Relaxed crystal structures

Rb2SiCl6 (Fm-3m), relaxed in r2SCAN+rVV10:
{"group": "Fm-3m", "cell": {"a": 9.733}, "sites": [["Rb", "8c", 0.25, 0.25, 0.25], ["Si", "4a", 0, 0, 0], ["Cl", "24e", 0.2287, 0, 0]]}

K2PbCl6 (P21/c), relaxed in r2SCAN+rVV10:
{"group": "P2_1/n", "cell": {"a": 7.023, "b": 7.231, "c": 9.972, "beta": 90.72}, "sites": [["K", "4e", 0.5182, 0.9378, 0.2486], ["Pb", "2a", 0, 0, 0], ["Cl", "4e", 0.0698, 0.0045, 0.2497], ["Cl", "4e", 0.2922, 0.7991, 0.9628], ["Cl", "4e", 0.2001, 0.29, 0.9691]]}

Tl2TeCl6 (P21/c), relaxed in r2SCAN+rVV10:
{"group": "P2_1/n", "cell": {"a": 7.065, "b": 7.072, "c": 10.106, "beta": 90.27}, "sites": [["Tl", "4e", 0.5065, 0.9723, 0.2487], ["Te", "2a", 0, 0, 0], ["Cl", "4e", 0.0382, -0.0003, 0.2507], ["Cl", "4e", 0.2805, 0.7762, 0.9795], ["Cl", "4e", 0.2231, 0.2812, 0.9827]]}

Ag2SnCl6 (P-31c), relaxed in r2SCAN+rVV10:
{"group": "P-31c", "cell": {"a": 6.6, "c": 11.566}, "sites": [["Ag", "2b", 0, 0, 0], ["Ag", "2c", "1/3", "2/3", 0.25], ["Sn", "2d", "2/3", "1/3", 0.25], ["Cl", "12i", 0.3619, 0.0298, 0.1268]]}

Ag2ZrCl6 (P-31c), relaxed in r2SCAN+rVV10:
{"group": "P-31c", "cell": {"a": 6.595, "c": 11.695}, "sites": [["Ag", "2b", 0, 0, 0], ["Ag", "2c", "1/3", "2/3", 0.25], ["Zr", "2d", "2/3", "1/3", 0.25], ["Cl", "12i", 0.3598, 0.0288, 0.1264]]}
